Relaxed structures from a DFT study of an adlayer of NO on Al/Sc-terminated Al3Sc(111)

They can include metastable forms and reference structures, such as a clean host or a free molecule. Learned potentials proposed many of the starting structures, and made any amorphous part.

A slab (Al48N6O6Sc16), relaxed in rev-vdW-DF2 with the first 32 atoms held:
76
Lattice="11.5808 0 0 -5.7904 10.0292 0 0 0 22.5" pbc="T T F"
Sc 0 0 6
Al 2.895 0 6
Sc 5.79 0 6
Al 8.686 0 6
Al -1.448 2.507 6
Al 1.448 2.507 6
Al 4.343 2.507 6
Al 7.238 2.507 6
Sc -2.895 5.015 6
Al 0 5.015 6
Sc 2.895 5.015 6
Al 5.79 5.015 6
Al -4.343 7.522 6
Al -1.448 7.522 6
Al 1.448 7.522 6
Al 4.343 7.522 6
Al 1.448 0.836 8.364
Al 4.343 0.836 8.364
Al 7.238 0.836 8.364
Al 10.133 0.836 8.364
Sc 0 3.343 8.364
Al 2.895 3.343 8.364
Sc 5.79 3.343 8.364
Al 8.686 3.343 8.364
Al -1.448 5.85 8.364
Al 1.448 5.85 8.364
Al 4.343 5.85 8.364
Al 7.238 5.85 8.364
Sc -2.895 8.358 8.364
Al 0 8.358 8.364
Sc 2.895 8.358 8.364
Al 5.79 8.358 8.364
Al -2.852 6.769 10.625
Al -0.028 1.692 10.719
Al -1.478 4.136 10.703
Al 7.213 4.133 10.715
Al 4.284 4.213 10.725
Sc -0.025 6.701 10.712
Sc 5.894 6.663 10.718
Al -4.324 9.222 10.691
Sc 8.64 1.614 10.821
Sc 2.837 1.723 10.774
Al 5.751 1.673 10.795
Al 1.464 4.243 10.824
Al -1.435 9.241 10.811
Al 4.348 9.165 10.8
Al 1.384 9.178 10.85
Al 2.92 6.682 11.132
Sc -2.885 5.199 12.915
Al 2.962 0.024 12.976
Al -0.109 4.982 12.989
Sc 0.123 0.029 13.068
Al 5.995 5.119 13.127
N 2.923 6.836 13.131
Al -1.443 7.583 13.146
Al 4.638 7.577 13.117
Al -4.123 7.727 13.176
Al 9.006 0.116 13.32
Al 6.988 2.003 13.266
Al 9.751 2.829 13.3
Al 1.399 7.807 13.502
Al 1.095 2.534 13.633
O 4.76 3.969 13.569
Sc 2.864 4.807 13.597
N 7.999 3.438 13.91
Al 4.228 2.295 14.017
N -0.554 1.832 14.205
N 5.713 1.37 14.419
O 7.351 4.721 14.383
O 2.148 9.233 14.385
N -0.212 7.966 14.482
O 10.409 0.536 14.567
N 2.571 2.86 14.68
O 2.509 4.12 15.387
Sc 0.475 9.75 15.396
O -0.552 8.165 15.876

A slab (Al48N7O7Sc16), relaxed in rev-vdW-DF2 with the first 32 atoms held:
78
Lattice="11.5808 0 0 -5.7904 10.0292 0 0 0 22.5" pbc="T T F"
Sc 0 0 6
Al 2.895 0 6
Sc 5.79 0 6
Al 8.686 0 6
Al -1.448 2.507 6
Al 1.448 2.507 6
Al 4.343 2.507 6
Al 7.238 2.507 6
Sc -2.895 5.015 6
Al 0 5.015 6
Sc 2.895 5.015 6
Al 5.79 5.015 6
Al -4.343 7.522 6
Al -1.448 7.522 6
Al 1.448 7.522 6
Al 4.343 7.522 6
Al 1.448 0.836 8.364
Al 4.343 0.836 8.364
Al 7.238 0.836 8.364
Al 10.133 0.836 8.364
Sc 0 3.343 8.364
Al 2.895 3.343 8.364
Sc 5.79 3.343 8.364
Al 8.686 3.343 8.364
Al -1.448 5.85 8.364
Al 1.448 5.85 8.364
Al 4.343 5.85 8.364
Al 7.238 5.85 8.364
Sc -2.895 8.358 8.364
Al 0 8.358 8.364
Sc 2.895 8.358 8.364
Al 5.79 8.358 8.364
Sc 2.854 1.632 10.695
Al -0.028 1.691 10.712
Sc 8.639 1.711 10.745
Al 4.277 4.23 10.728
Al -2.853 6.658 10.701
Sc 5.83 6.675 10.676
Al -1.407 9.211 10.733
Al 4.318 9.16 10.746
Al 1.447 9.251 10.688
Al -1.473 4.175 10.787
Al 1.453 4.196 10.819
Al 7.231 4.198 10.809
Sc 0.047 6.705 10.756
Al -4.33 9.165 10.798
Al 5.721 1.694 10.881
Al 2.905 6.724 10.987
Al 8.78 0.141 13.021
Al 1.371 2.52 12.996
Al -1.246 7.415 12.992
Sc 11.495 0.099 13.102
Al 0.064 4.824 13.136
Al 5.368 5.389 13.109
Al 6.975 7.572 13.05
Al 4.03 2.368 13.171
Al 10.03 2.608 13.322
Al 6.727 2.793 13.413
Sc 0.027 10.006 13.436
Sc -2.912 5.116 13.451
Al 1.447 7.327 13.516
N -2.888 8.002 13.678
N 5.115 3.709 13.87
N 1.791 9.167 14.05
Al -3.175 9.797 14.12
N 8.39 3.157 14.205
N 4.04 0.893 14.346
N 1.319 5.628 14.319
O 4.314 6.291 14.303
Al 4.224 8.067 14.35
O -2.16 6.84 14.5
N 6.049 8.467 14.474
Sc 3.139 4.697 14.774
O 2.499 8.162 14.943
O -4.847 9.704 14.9
O 5.192 0.63 15.164
O 8.44 4.224 15.164
O 1.552 5.266 15.695

A slab (Al48N7O7Sc16), relaxed in rev-vdW-DF2 with the first 32 atoms held:
78
Lattice="11.5808 0 0 -5.7904 10.0292 0 0 0 22.5" pbc="T T F"
Sc 0 0 6
Al 2.895 0 6
Sc 5.79 0 6
Al 8.686 0 6
Al -1.448 2.507 6
Al 1.448 2.507 6
Al 4.343 2.507 6
Al 7.238 2.507 6
Sc -2.895 5.015 6
Al 0 5.015 6
Sc 2.895 5.015 6
Al 5.79 5.015 6
Al -4.343 7.522 6
Al -1.448 7.522 6
Al 1.448 7.522 6
Al 4.343 7.522 6
Al 1.448 0.836 8.364
Al 4.343 0.836 8.364
Al 7.238 0.836 8.364
Al 10.133 0.836 8.364
Sc 0 3.343 8.364
Al 2.895 3.343 8.364
Sc 5.79 3.343 8.364
Al 8.686 3.343 8.364
Al -1.448 5.85 8.364
Al 1.448 5.85 8.364
Al 4.343 5.85 8.364
Al 7.238 5.85 8.364
Sc -2.895 8.358 8.364
Al 0 8.358 8.364
Sc 2.895 8.358 8.364
Al 5.79 8.358 8.364
Al -0.011 1.727 10.581
Al 1.464 4.205 10.69
Al 4.303 4.175 10.743
Al -2.888 6.613 10.707
Sc 0.012 6.703 10.691
Al -4.386 9.173 10.749
Sc 2.861 1.635 10.787
Sc 8.712 1.637 10.821
Al -1.46 4.188 10.764
Sc 5.791 6.641 10.762
Al 2.943 6.679 10.763
Al -1.4 9.203 10.762
Al 1.417 9.225 10.759
Al 4.32 9.186 10.786
Al 5.802 1.663 10.857
Al 7.274 4.142 10.882
Sc 0.053 0.474 13.034
Al 1.53 6.892 13.018
Al -1.417 7.237 12.971
Al 9.909 2.819 13.142
Al 1.764 3.012 13.106
Al 5.59 5.088 13.12
Al 6.868 7.772 13.148
Al 4.33 2.167 13.231
Al -0.114 4.86 13.17
Al -2.778 9.642 13.179
Al 4.054 7.476 13.447
Al 8.911 0.045 13.614
Al 7.088 2.651 13.707
N -2.99 7.853 13.821
N 1.683 5.008 13.894
N 2.404 8.309 13.861
N 5.369 8.661 13.989
N 4.437 0.455 14.052
N 5.435 3.435 14.053
N 8.522 3.755 14.159
O -1.111 5.917 14.232
Sc 0.447 9.463 14.23
O 7.515 0.992 14.265
O 4.426 5.942 14.272
O 4.729 9.879 14.636
Sc -2.99 5.732 14.766
Sc 3.476 4.375 14.957
O 4.841 0.089 15.404
O 1.656 4.906 15.388
O 8.528 4.003 15.628

A slab (Al48N7O7Sc16), relaxed in rev-vdW-DF2 with the first 32 atoms held:
78
Lattice="11.5808 0 0 -5.7904 10.0292 0 0 0 22.5" pbc="T T F"
Sc 0 0 6
Al 2.895 0 6
Sc 5.79 0 6
Al 8.686 0 6
Al -1.448 2.507 6
Al 1.448 2.507 6
Al 4.343 2.507 6
Al 7.238 2.507 6
Sc -2.895 5.015 6
Al 0 5.015 6
Sc 2.895 5.015 6
Al 5.79 5.015 6
Al -4.343 7.522 6
Al -1.448 7.522 6
Al 1.448 7.522 6
Al 4.343 7.522 6
Al 1.448 0.836 8.364
Al 4.343 0.836 8.364
Al 7.238 0.836 8.364
Al 10.133 0.836 8.364
Sc 0 3.343 8.364
Al 2.895 3.343 8.364
Sc 5.79 3.343 8.364
Al 8.686 3.343 8.364
Al -1.448 5.85 8.364
Al 1.448 5.85 8.364
Al 4.343 5.85 8.364
Al 7.238 5.85 8.364
Sc -2.895 8.358 8.364
Al 0 8.358 8.364
Sc 2.895 8.358 8.364
Al 5.79 8.358 8.364
Al 5.779 1.711 10.608
Al -4.534 9.245 10.61
Al -1.309 9.259 10.593
Sc 8.611 1.709 10.698
Al 4.326 4.2 10.733
Al -1.504 4.258 10.722
Sc 0.04 6.716 10.714
Sc 2.912 1.622 10.757
Al 1.531 4.208 10.792
Sc 5.733 6.682 10.789
Al 1.435 9.206 10.755
Al 4.255 9.206 10.829
Al 7.265 4.279 10.884
Al 2.885 6.679 10.882
Al -0.04 1.725 10.979
Al -2.904 6.775 11.116
Al -2.932 9.319 12.691
N -2.772 7.452 12.925
N 0.121 1.763 12.964
Al 7.277 2.502 13.034
Al -0.066 4.97 13.014
Sc 5.632 0.244 13.085
Al 10.02 2.485 13.167
Al 1.602 2.869 13.2
Al 8.56 0.217 13.334
Al 5.594 4.427 13.341
Al 1.437 7.86 13.267
Sc 5.778 9.732 13.307
Al 4.406 6.911 13.521
N 5.493 2.469 13.64
O -1.34 4.112 13.929
N 0.228 6.553 13.945
Al 7.45 6.663 13.987
Al 3.786 1.965 14.124
N 3.759 0.045 14.17
O 4.142 5.142 14.163
Al -1.484 7.258 14.294
O 2.82 7.3 14.279
N 5.926 7.701 14.272
N 8.576 2.017 14.412
Sc 2.218 5.434 14.64
O -1.016 9.051 14.64
Sc 8.637 4.219 15.085
O 5.953 8.921 15.06
O -2.761 6.29 15.227
O 8.594 2.405 15.825

A slab (Al48N7O7Sc16), relaxed in rev-vdW-DF2 with the first 32 atoms held:
78
Lattice="11.5808 0 0 -5.7904 10.0292 0 0 0 22.5" pbc="T T F"
Sc 0 0 6
Al 2.895 0 6
Sc 5.79 0 6
Al 8.686 0 6
Al -1.448 2.507 6
Al 1.448 2.507 6
Al 4.343 2.507 6
Al 7.238 2.507 6
Sc -2.895 5.015 6
Al 0 5.015 6
Sc 2.895 5.015 6
Al 5.79 5.015 6
Al -4.343 7.522 6
Al -1.448 7.522 6
Al 1.448 7.522 6
Al 4.343 7.522 6
Al 1.448 0.836 8.364
Al 4.343 0.836 8.364
Al 7.238 0.836 8.364
Al 10.133 0.836 8.364
Sc 0 3.343 8.364
Al 2.895 3.343 8.364
Sc 5.79 3.343 8.364
Al 8.686 3.343 8.364
Al -1.448 5.85 8.364
Al 1.448 5.85 8.364
Al 4.343 5.85 8.364
Al 7.238 5.85 8.364
Sc -2.895 8.358 8.364
Al 0 8.358 8.364
Sc 2.895 8.358 8.364
Al 5.79 8.358 8.364
Al -4.508 9.28 10.486
Al -1.113 9.469 10.554
Al 7.157 4.126 10.729
Al -1.411 4.154 10.726
Al 4.246 4.215 10.688
Al -2.936 6.345 10.68
Sc 5.807 6.687 10.744
Al 4.408 9.246 10.717
Al -0.096 1.663 10.785
Sc -0.07 6.791 10.836
Al 1.473 9.265 10.76
Sc 2.79 1.627 10.941
Al 1.454 4.334 10.928
Sc 8.613 1.712 11.015
Al 5.704 1.853 10.973
Al 2.861 6.884 11.122
Al -2.707 8.448 12.102
Al 1.021 2.75 13.021
Al 5.678 4.829 12.995
Al 3.201 9.404 13.032
Sc -4.872 9.921 13.219
N 2.424 1.539 13.287
N 8.48 1.999 13.318
N 2.962 7.422 13.257
Sc 8.899 4.008 13.376
Al 4.92 7.553 13.372
Al 4.085 2.366 13.474
Al 7.476 6.717 13.457
Al -1.3 6.763 13.535
Sc 2.631 5.352 13.588
Al 1.042 8.019 13.603
Al 6.865 1.155 13.722
Al 10.213 1.498 13.779
O 4.266 4.124 13.87
O 7.201 4.988 13.963
O 1.772 9.592 14.088
N -0.399 2.948 14.239
N 6.504 8.042 14.328
N 5.201 1.27 14.35
O -1.623 5.375 14.63
N -0.55 8.091 14.584
Sc -1.885 9.735 14.726
Al -0.131 4.543 14.96
O -4.358 9.128 14.986
O 1.415 5.23 15.067
O -0.921 8.525 15.902

A slab (Al48N7O7Sc16), relaxed in rev-vdW-DF2 with the first 32 atoms held:
78
Lattice="11.5808 0 0 -5.7904 10.0292 0 0 0 22.5" pbc="T T F"
Sc 0 0 6
Al 2.895 0 6
Sc 5.79 0 6
Al 8.686 0 6
Al -1.448 2.507 6
Al 1.448 2.507 6
Al 4.343 2.507 6
Al 7.238 2.507 6
Sc -2.895 5.015 6
Al 0 5.015 6
Sc 2.895 5.015 6
Al 5.79 5.015 6
Al -4.343 7.522 6
Al -1.448 7.522 6
Al 1.448 7.522 6
Al 4.343 7.522 6
Al 1.448 0.836 8.364
Al 4.343 0.836 8.364
Al 7.238 0.836 8.364
Al 10.133 0.836 8.364
Sc 0 3.343 8.364
Al 2.895 3.343 8.364
Sc 5.79 3.343 8.364
Al 8.686 3.343 8.364
Al -1.448 5.85 8.364
Al 1.448 5.85 8.364
Al 4.343 5.85 8.364
Al 7.238 5.85 8.364
Sc -2.895 8.358 8.364
Al 0 8.358 8.364
Sc 2.895 8.358 8.364
Al 5.79 8.358 8.364
Sc 2.92 1.678 10.632
Al 5.775 1.692 10.593
Al -4.332 9.203 10.581
Al 4.299 4.218 10.708
Al -2.895 6.64 10.747
Sc 5.791 6.661 10.746
Al -1.449 9.212 10.706
Al 1.436 9.161 10.692
Al -1.49 4.198 10.818
Al 1.433 4.232 10.839
Al 7.236 4.238 10.796
Al 2.871 6.64 10.773
Al 4.314 9.173 10.829
Sc -0.057 6.73 10.867
Al -0.001 1.697 10.964
Sc 8.586 1.652 10.986
N 0.014 1.744 12.95
Sc 5.962 0.216 12.997
Al 4.228 2.541 12.973
Al 3.156 0.16 13.081
Al 1.629 2.623 13.126
Al -1.938 7.748 13.139
Sc -5.408 9.69 13.128
Al -1.511 2.689 13.237
Al 4.059 7.073 13.179
N 8.564 1.658 13.278
Al 5.789 4.826 13.296
Al 1.399 7.612 13.511
Al 3.196 9.875 13.468
Al -0.44 5.495 13.582
N -3.583 8.646 13.638
N 5.794 3.003 13.752
O 4.24 5.472 14.072
O -1.283 4.056 14.317
N 5.196 8.113 14.263
N 1.61 9.351 14.288
O -1.749 6.526 14.406
Al 6.928 7.297 14.392
Al 7.274 2.23 14.546
N 1.134 5.993 14.499
O 4.687 9.494 14.542
O 6.64 0.465 14.934
Sc 2.626 4.694 14.948
Sc -2.725 4.992 15.405
O 7.906 3.405 15.673
O 1.337 5.742 15.936

A slab (Al48N7O7Sc16), relaxed in rev-vdW-DF2 with the first 32 atoms held:
78
Lattice="11.5808 0 0 -5.7904 10.0292 0 0 0 22.5" pbc="T T F"
Sc 0 0 6
Al 2.895 0 6
Sc 5.79 0 6
Al 8.686 0 6
Al -1.448 2.507 6
Al 1.448 2.507 6
Al 4.343 2.507 6
Al 7.238 2.507 6
Sc -2.895 5.015 6
Al 0 5.015 6
Sc 2.895 5.015 6
Al 5.79 5.015 6
Al -4.343 7.522 6
Al -1.448 7.522 6
Al 1.448 7.522 6
Al 4.343 7.522 6
Al 1.448 0.836 8.364
Al 4.343 0.836 8.364
Al 7.238 0.836 8.364
Al 10.133 0.836 8.364
Sc 0 3.343 8.364
Al 2.895 3.343 8.364
Sc 5.79 3.343 8.364
Al 8.686 3.343 8.364
Al -1.448 5.85 8.364
Al 1.448 5.85 8.364
Al 4.343 5.85 8.364
Al 7.238 5.85 8.364
Sc -2.895 8.358 8.364
Al 0 8.358 8.364
Sc 2.895 8.358 8.364
Al 5.79 8.358 8.364
Sc 8.72 1.657 10.576
Al 1.396 9.264 10.648
Al 4.294 4.193 10.695
Al 1.366 4.297 10.732
Sc 5.827 6.677 10.674
Al 4.425 9.176 10.706
Al -0.032 1.745 10.764
Al 7.242 4.164 10.775
Al -2.888 6.659 10.812
Sc -0.039 6.782 10.767
Al -4.298 9.18 10.757
Al -1.467 9.269 10.782
Sc 2.783 1.744 10.888
Al 2.891 6.782 10.909
Al 5.758 1.575 11.065
Al -1.518 4.234 11.203
Al 8.825 0.081 12.838
Al 7.515 2.601 12.93
N 5.878 1.755 13.036
N 2.852 7.029 12.986
Al 1.243 7.94 13.044
Sc 0.112 0.022 13.137
N -1.473 4.03 13.112
Al 5.941 5.167 13.059
Al 4.599 7.63 13.056
Al 4.35 2.688 13.181
Sc 2.865 5.061 13.183
Al -2.589 10.007 13.24
N 2.761 1.784 13.316
Al -4.136 7.407 13.297
Al 1.102 2.635 13.378
Al -0.186 5.298 13.519
Al 9.984 2.237 13.719
Al -1.451 7.633 13.863
O 4.617 4.275 13.962
O 1.812 9.385 13.974
O 1.219 4.309 14.093
O 7.314 5.712 14.109
N 5.971 8.226 14.19
N -1.173 9.417 14.383
N 8.279 2.6 14.646
Sc 8.83 4.606 14.698
Sc 6.363 0.713 14.765
O -1.225 6.114 14.799
O -5.367 9.395 14.969
O -0.968 10 15.702

A slab (Al48N7O7Sc16), relaxed in rev-vdW-DF2 with the first 32 atoms held:
78
Lattice="11.5808 0 0 -5.7904 10.0292 0 0 0 22.5" pbc="T T F"
Sc 0 0 6
Al 2.895 0 6
Sc 5.79 0 6
Al 8.686 0 6
Al -1.448 2.507 6
Al 1.448 2.507 6
Al 4.343 2.507 6
Al 7.238 2.507 6
Sc -2.895 5.015 6
Al 0 5.015 6
Sc 2.895 5.015 6
Al 5.79 5.015 6
Al -4.343 7.522 6
Al -1.448 7.522 6
Al 1.448 7.522 6
Al 4.343 7.522 6
Al 1.448 0.836 8.364
Al 4.343 0.836 8.364
Al 7.238 0.836 8.364
Al 10.133 0.836 8.364
Sc 0 3.343 8.364
Al 2.895 3.343 8.364
Sc 5.79 3.343 8.364
Al 8.686 3.343 8.364
Al -1.448 5.85 8.364
Al 1.448 5.85 8.364
Al 4.343 5.85 8.364
Al 7.238 5.85 8.364
Sc -2.895 8.358 8.364
Al 0 8.358 8.364
Sc 2.895 8.358 8.364
Al 5.79 8.358 8.364
Sc -0.005 6.744 10.648
Al -0.014 1.652 10.717
Al -1.508 4.207 10.713
Al 4.28 4.208 10.735
Sc 5.85 6.665 10.651
Al -4.358 9.194 10.749
Al 1.371 9.247 10.743
Al 4.374 9.182 10.748
Sc 8.701 1.645 10.758
Sc 2.875 1.689 10.751
Al 5.785 1.657 10.787
Al -2.882 6.693 10.812
Al -1.451 9.224 10.815
Al 1.394 4.216 10.868
Al 7.253 4.155 10.86
Al 2.885 6.692 11.039
Al -0.332 5.195 12.956
Al 4.596 7.524 12.954
Al -2.865 9.972 12.988
Al 1.231 2.27 13.114
Al -1.62 2.912 13.146
Al 6.07 5.242 13.073
N 2.866 6.933 13.08
Al 7.194 2.279 13.202
Al -1.171 7.725 13.18
Al -4.451 7.822 13.284
Al 1.726 8.348 13.296
Al 10.006 0.109 13.367
Sc 2.784 4.896 13.554
O 4.761 4.281 13.815
Al 4.315 2.497 13.875
N -0.462 1.597 14.034
N 5.492 8.751 14.059
N 8.405 3.299 14.222
O 7.208 6.184 14.182
O 2.623 9.745 14.161
N 5.853 1.652 14.284
N 0.141 8.485 14.284
N 2.485 2.792 14.429
Sc -2.719 5.209 14.752
Sc 0.77 0.134 15.029
O 2.189 3.994 15.181
Sc 6.692 0.142 15.261
O -0.445 1.556 15.525
O 8.455 3.549 15.658
O 0.004 8.499 15.752

A slab (Al48N8O8Sc16), relaxed in rev-vdW-DF2 with the first 32 atoms held:
80
Lattice="11.5808 0 0 -5.7904 10.0292 0 0 0 22.5" pbc="T T F"
Sc 0 0 6
Al 2.895 0 6
Sc 5.79 0 6
Al 8.686 0 6
Al -1.448 2.507 6
Al 1.448 2.507 6
Al 4.343 2.507 6
Al 7.238 2.507 6
Sc -2.895 5.015 6
Al 0 5.015 6
Sc 2.895 5.015 6
Al 5.79 5.015 6
Al -4.343 7.522 6
Al -1.448 7.522 6
Al 1.448 7.522 6
Al 4.343 7.522 6
Al 1.448 0.836 8.364
Al 4.343 0.836 8.364
Al 7.238 0.836 8.364
Al 10.133 0.836 8.364
Sc 0 3.343 8.364
Al 2.895 3.343 8.364
Sc 5.79 3.343 8.364
Al 8.686 3.343 8.364
Al -1.448 5.85 8.364
Al 1.448 5.85 8.364
Al 4.343 5.85 8.364
Al 7.238 5.85 8.364
Sc -2.895 8.358 8.364
Al 0 8.358 8.364
Sc 2.895 8.358 8.364
Al 5.79 8.358 8.364
Sc 2.976 1.656 10.591
Al 1.512 4.164 10.691
Al -2.915 6.699 10.68
Sc -0.016 6.669 10.721
Al -4.18 9.179 10.693
Al 5.768 1.662 10.761
Al -1.466 4.198 10.777
Al 4.32 4.241 10.841
Al 7.19 4.286 10.776
Al 2.837 6.675 10.761
Sc 5.721 6.825 10.841
Al -1.393 9.207 10.795
Al 4.172 9.245 10.757
Al 1.393 9.216 10.861
Al -0.019 1.551 10.977
Sc 8.575 1.775 11.294
N 0.155 1.428 12.904
Al 1.714 2.421 12.867
Al -1.173 5.766 13.066
Al 7.152 5.834 13.054
N 5.806 7.14 13.077
Sc 5.876 9.262 13.136
Al 4.098 0.931 13.211
Al 1.516 5.817 13.189
Al -2.701 7.918 13.152
N 8.521 2.067 13.346
Al 5.542 3.797 13.426
Al 2.804 9.114 13.576
Al 4.239 6.45 13.696
N 1.799 4.023 13.765
N 2.601 7.247 13.828
N -2.806 6.096 13.913
Al 10.242 1.645 13.958
N 5.203 2.111 14.095
N -1.69 9.221 14.062
O 4.288 9.852 14.305
O 1.384 9.795 14.45
Al 6.984 1.572 14.493
O 4.483 4.887 14.493
O 0.047 5.847 14.538
Sc 0.128 8.177 14.46
Sc 8.591 3.837 14.641
O -1.003 3.17 14.954
Sc 3.226 3.469 15.218
Al 0.504 4.133 15.155
O -1.296 9.031 15.445
O 7.434 2.805 15.696
O 1.718 3.761 16.364

A slab (Al48N8O8Sc16), relaxed in rev-vdW-DF2 with the first 32 atoms held:
80
Lattice="11.5808 0 0 -5.7904 10.0292 0 0 0 22.5" pbc="T T F"
Sc 0 0 6
Al 2.895 0 6
Sc 5.79 0 6
Al 8.686 0 6
Al -1.448 2.507 6
Al 1.448 2.507 6
Al 4.343 2.507 6
Al 7.238 2.507 6
Sc -2.895 5.015 6
Al 0 5.015 6
Sc 2.895 5.015 6
Al 5.79 5.015 6
Al -4.343 7.522 6
Al -1.448 7.522 6
Al 1.448 7.522 6
Al 4.343 7.522 6
Al 1.448 0.836 8.364
Al 4.343 0.836 8.364
Al 7.238 0.836 8.364
Al 10.133 0.836 8.364
Sc 0 3.343 8.364
Al 2.895 3.343 8.364
Sc 5.79 3.343 8.364
Al 8.686 3.343 8.364
Al -1.448 5.85 8.364
Al 1.448 5.85 8.364
Al 4.343 5.85 8.364
Al 7.238 5.85 8.364
Sc -2.895 8.358 8.364
Al 0 8.358 8.364
Sc 2.895 8.358 8.364
Al 5.79 8.358 8.364
Al 1.454 4.261 10.56
Sc 2.886 1.719 10.651
Sc 8.621 1.731 10.71
Al 4.311 4.23 10.69
Al -2.878 6.656 10.694
Al 2.924 6.66 10.67
Al -4.343 9.272 10.706
Al -1.489 4.231 10.834
Sc 0.004 6.713 10.796
Sc 5.839 6.669 10.772
Al -1.435 9.163 10.78
Al 4.464 9.241 10.802
Al 5.756 1.599 10.865
Al 7.269 4.196 10.857
Al 1.641 9.114 11.042
Al -0.1 1.738 11.245
Al 1.71 3.234 12.887
Al 1.717 6.244 13.04
Al 9.152 0.229 13.11
N 0.266 2.045 13.13
Al 5.406 5.093 13.089
Al -3.969 6.921 13.139
N 2.007 8.964 13.117
Al 4.115 2.031 13.171
Al 7.007 2.765 13.327
Sc -0.008 9.691 13.354
Sc 1.52 0.362 13.519
Al 4.708 7.781 13.613
O 2.673 7.718 13.703
N 3.64 0.318 13.784
N 5.24 3.381 13.925
N 6.632 8.38 13.886
N 1.97 4.676 14.006
Al -1.263 2.35 14.194
Al -0.58 6.917 14.22
N -2.5 6.832 14.279
N 8.521 3.207 14.386
O 4.639 6.121 14.41
Al -2.388 8.725 14.745
O -0.583 8.567 14.924
O -4.197 9.033 15.117
Sc 3.672 4.487 15.249
Sc -2.127 4.897 15.339
O -0.559 3.391 15.44
Al 0.873 4.477 15.585
O -0.232 5.87 15.608
O 8.126 3.555 15.766
O 2.308 4.233 16.564

A slab (Al48N8O8Sc16), relaxed in rev-vdW-DF2 with the first 32 atoms held:
80
Lattice="11.5808 0 0 -5.7904 10.0292 0 0 0 22.5" pbc="T T F"
Sc 0 0 6
Al 2.895 0 6
Sc 5.79 0 6
Al 8.686 0 6
Al -1.448 2.507 6
Al 1.448 2.507 6
Al 4.343 2.507 6
Al 7.238 2.507 6
Sc -2.895 5.015 6
Al 0 5.015 6
Sc 2.895 5.015 6
Al 5.79 5.015 6
Al -4.343 7.522 6
Al -1.448 7.522 6
Al 1.448 7.522 6
Al 4.343 7.522 6
Al 1.448 0.836 8.364
Al 4.343 0.836 8.364
Al 7.238 0.836 8.364
Al 10.133 0.836 8.364
Sc 0 3.343 8.364
Al 2.895 3.343 8.364
Sc 5.79 3.343 8.364
Al 8.686 3.343 8.364
Al -1.448 5.85 8.364
Al 1.448 5.85 8.364
Al 4.343 5.85 8.364
Al 7.238 5.85 8.364
Sc -2.895 8.358 8.364
Al 0 8.358 8.364
Sc 2.895 8.358 8.364
Al 5.79 8.358 8.364
Sc 2.93 1.656 10.611
Sc -0.006 6.6 10.585
Al -4.327 9.299 10.623
Al 1.504 4.165 10.684
Al -2.862 6.645 10.656
Al 4.244 9.348 10.687
Al 5.71 1.633 10.755
Al 4.334 4.245 10.812
Al 7.205 4.245 10.832
Sc 5.793 6.836 10.793
Al 1.302 9.232 10.772
Al -1.472 4.121 10.855
Al 2.882 6.845 10.958
Al -0.047 1.553 11.178
Sc 8.529 1.755 11.436
Al -1.395 8.964 11.525
N 5.924 7.226 12.823
N 2.718 7.072 12.921
Al 1.769 2.414 12.988
Al 1.517 5.665 12.979
Al -1.264 6.098 13.005
Al 7.335 6.081 13.014
Al 4.217 1.127 13.191
N 0.154 1.475 13.156
Al 2.729 9.024 13.318
Al 5.536 4.117 13.43
N -1.481 9.261 13.404
N 8.536 2.291 13.529
Sc 6.05 9.308 13.564
Al -1.248 2.409 13.769
Al 4.375 6.933 13.769
N 1.814 4.03 13.882
N 5.202 2.395 14.141
N -2.761 6.345 14.092
O 0.203 6.157 14.285
O 4.225 8.701 14.321
O 4.514 5.284 14.516
Al 6.995 1.9 14.618
Sc 0.052 8.41 14.577
Al -2.623 8.23 14.671
O -4.143 9.024 14.801
Sc 8.534 4.211 14.867
O -0.987 3.694 14.998
Al 0.567 4.559 15.21
Sc 3.28 3.923 15.348
O -1.281 8.225 15.841
O 7.36 3.135 15.851
O 1.804 4.492 16.442

A slab (Al48N8O8Sc16), relaxed in rev-vdW-DF2 with the first 32 atoms held:
80
Lattice="11.5808 0 0 -5.7904 10.0292 0 0 0 22.5" pbc="T T F"
Sc 0 0 6
Al 2.895 0 6
Sc 5.79 0 6
Al 8.686 0 6
Al -1.448 2.507 6
Al 1.448 2.507 6
Al 4.343 2.507 6
Al 7.238 2.507 6
Sc -2.895 5.015 6
Al 0 5.015 6
Sc 2.895 5.015 6
Al 5.79 5.015 6
Al -4.343 7.522 6
Al -1.448 7.522 6
Al 1.448 7.522 6
Al 4.343 7.522 6
Al 1.448 0.836 8.364
Al 4.343 0.836 8.364
Al 7.238 0.836 8.364
Al 10.133 0.836 8.364
Sc 0 3.343 8.364
Al 2.895 3.343 8.364
Sc 5.79 3.343 8.364
Al 8.686 3.343 8.364
Al -1.448 5.85 8.364
Al 1.448 5.85 8.364
Al 4.343 5.85 8.364
Al 7.238 5.85 8.364
Sc -2.895 8.358 8.364
Al 0 8.358 8.364
Sc 2.895 8.358 8.364
Al 5.79 8.358 8.364
Sc 2.9 1.636 10.608
Al -1.467 4.237 10.73
Al 4.268 4.207 10.71
Al -2.922 6.671 10.697
Al 2.857 6.66 10.678
Al -4.275 9.181 10.655
Al -1.423 9.262 10.704
Al 4.273 9.268 10.69
Al 5.762 1.676 10.753
Al 7.153 4.24 10.755
Sc -0.018 6.76 10.79
Al 1.441 9.284 10.784
Sc 8.656 1.768 10.988
Al 1.379 4.061 10.985
Sc 5.797 6.801 11.057
Al 0.057 1.346 11.268
N 1.318 4.101 13.037
Al -1.607 7.63 12.952
Al 5.574 3.955 13.105
Al 2.663 5.288 13.084
Al 3.91 0.944 13.231
N 8.553 2.046 13.214
Al -0.275 5.03 13.213
N 5.893 7.363 13.208
Al 1.343 8.084 13.188
Al 6.994 1.114 13.318
Al 1.676 2.305 13.296
Sc 8.565 4.259 13.346
N 0.205 1.128 13.393
Sc -4.618 9.252 13.585
N 5.445 2.108 13.722
Al 10.284 2.084 13.678
N 2.63 6.99 13.842
N -2.551 6.408 14.048
Al 4.382 6.788 13.975
N -2.018 9.226 14.016
O 4.209 4.867 14.053
O -1.181 3.794 14.175
O 1.068 9.57 14.205
O 6.801 4.725 14.28
Al 7.173 6.499 14.267
O 2.853 1.93 14.571
Al -2.505 7.854 15.348
Sc 4.431 2.728 15.446
O -4.283 7.971 15.354
Sc -0.462 9.658 15.657
O 5.014 1.339 16.53
O -1.243 8.124 16.482
